Relaxed structures: Im-3m Na(110) on Fm-3m PtSn2(110)

9 cells of Na(110) on 4 of PtSn2(110), with [1-11] along [1-1-1]; the film is strained by +2.9% and +2.9% in the plane and −2.2% along its normal. The learned potential PET-MAD placed the film on the substrate, for up to three pairs of terminations. DFT then relaxed up to 6 Å on each side of the interface, with the rest of the substrate held and the rest of the film rigid, and the same atoms of each slab alone.

The interface (Na36Pt24Sn48), relaxed in r2SCAN+rVV10:
108
Lattice="9.1287 6.4549 0 -9.1287 6.4549 0 0 0 35.84" pbc="T T F"
Sn -0.003 1.588 6.581
Sn -4.569 4.866 6.592
Sn -0.004 4.866 6.592
Sn 4.56 4.866 6.592
Sn -4.567 8.043 6.581
Sn -0.003 8.043 6.581
Sn 4.561 8.043 6.581
Sn -0.004 11.321 6.592
Pt -2.286 3.232 6.848
Pt 2.278 3.232 6.848
Pt -2.286 9.687 6.848
Pt 2.278 9.687 6.848
Sn -6.847 4.865 8.945
Sn -2.283 4.865 8.945
Sn 2.282 4.865 8.945
Sn 6.846 4.865 8.945
Sn -6.847 8.048 8.942
Sn -2.283 8.048 8.942
Sn 2.281 8.048 8.942
Sn 6.846 8.048 8.942
Pt 0 0.002 9.024
Pt -4.565 6.457 9.024
Pt 0 6.457 9.024
Pt 4.564 6.457 9.024
Sn 0 1.614 11.239
Pt -2.282 3.228 11.239
Pt 2.282 3.228 11.239
Sn -4.564 4.841 11.239
Sn 0 4.841 11.239
Sn 4.564 4.841 11.239
Sn -4.564 8.069 11.239
Sn 0 8.069 11.239
Sn 4.564 8.069 11.239
Pt -2.282 9.682 11.239
Pt 2.282 9.682 11.239
Sn 0 11.296 11.239
Pt 0 0 13.521
Sn -2.282 1.614 13.521
Sn 2.282 1.614 13.521
Sn -6.846 4.841 13.521
Sn -2.282 4.841 13.521
Sn 2.282 4.841 13.521
Sn 6.846 4.841 13.521
Pt -4.564 6.455 13.521
Pt 0 6.455 13.521
Pt 4.564 6.455 13.521
Sn -2.282 8.069 13.521
Sn 2.282 8.069 13.521
Sn -0.022 1.615 15.797
Pt -2.282 3.246 15.768
Pt 2.283 3.216 15.773
Sn 0.023 4.849 15.814
Sn 4.566 4.822 15.776
Sn -4.572 4.868 15.833
Sn -4.57 8.037 15.838
Sn 0.014 8.05 15.816
Sn 4.573 8.092 15.772
Pt -2.285 9.659 15.775
Pt 2.279 9.692 15.769
Sn -0.022 11.292 15.795
Pt 4.565 6.464 17.854
Pt 9.119 6.453 17.913
Pt -4.571 6.447 18.023
Pt 0.006 6.442 17.965
Sn 2.239 1.638 18.129
Sn -2.267 4.799 18.117
Sn -2.266 8.053 18.126
Sn 2.247 11.29 18.133
Sn 2.324 4.839 18.192
Sn 6.816 4.842 18.176
Sn 2.314 8.078 18.154
Sn 6.83 8.078 18.208
Na -4.526 9.472 19.846
Na -0.04 9.652 19.791
Na -4.636 3.366 19.909
Na 0.036 3.334 19.96
Na 4.765 6.389 20.708
Na 8.33 6.448 20.742
Na -2.606 6.308 20.764
Na -6.322 6.52 20.757
Na 1.157 6.604 20.761
Na -2.491 3.048 23.049
Na 3.252 3.888 23.279
Na -2.438 8.581 23.328
Na 0.82 10.421 23.37
Na 0.739 1.419 23.626
Na 3.321 7.92 23.579
Na -4.925 5.74 23.708
Na -0.084 5.685 23.718
Na 6.557 5.78 23.722
Na 0.524 3.668 26.466
Na -2.519 5.82 26.466
Na 3.567 5.82 26.466
Na -5.562 7.971 26.466
Na 0.524 7.971 26.466
Na 6.61 7.971 26.466
Na -2.519 10.123 26.466
Na 3.567 10.123 26.466
Na 0.524 12.274 26.466
Na 0.524 1.52 29.357
Na -2.518 3.672 29.357
Na 3.567 3.672 29.357
Na -5.561 5.824 29.357
Na 0.524 5.824 29.357
Na 6.61 5.824 29.357
Na -2.519 7.975 29.357
Na 3.567 7.975 29.357
Na 0.524 10.127 29.357

The strained slab of Im-3m Na(110) alone (Na36), relaxed in r2SCAN+rVV10:
36
Lattice="9.1287 6.4549 0 -9.1287 6.4549 0 0 0 22.4" pbc="T T F"
Na 0.533 3.633 6.879
Na -2.523 5.78 6.88
Na 3.578 5.788 6.88
Na -5.558 7.943 6.886
Na 0.518 7.935 6.879
Na 6.614 7.941 6.886
Na -2.514 10.098 6.895
Na 3.57 10.088 6.879
Na 0.534 12.246 6.889
Na 0.536 1.494 9.732
Na -2.516 3.641 9.728
Na 3.564 3.64 9.729
Na -5.575 5.785 9.726
Na 0.526 5.789 9.727
Na 6.614 5.799 9.735
Na -2.526 7.934 9.729
Na 3.56 7.943 9.729
Na 0.523 10.089 9.727
Na 0.517 3.642 12.63
Na -2.525 5.793 12.63
Na 3.56 5.793 12.63
Na -5.568 7.945 12.63
Na 0.517 7.945 12.63
Na 6.603 7.945 12.63
Na -2.525 10.097 12.63
Na 3.56 10.097 12.63
Na 0.518 12.248 12.63
Na 0.518 1.494 15.521
Na -2.525 3.646 15.521
Na 3.561 3.646 15.521
Na -5.568 5.797 15.521
Na 0.518 5.797 15.521
Na 6.604 5.797 15.521
Na -2.525 7.949 15.521
Na 3.561 7.949 15.521
Na 0.518 10.101 15.521
